Relaxed crystal structures

Hf3ZrN (C2/m), relaxed in r2SCAN:
{"group": "C2/m", "cell": {"a": 11.365, "b": 6.384, "c": 5.173, "beta": 90.29}, "sites": [["Hf", "8j", 0.4267, 0.2499, 0.2504], ["Hf", "4i", 0.1658, 0, 0.2344], ["Zr", "4i", 0.6686, 0, 0.2659], ["N", "2a", 0, 0, 0], ["N", "2d", 0, 0.5, 0.5]]}
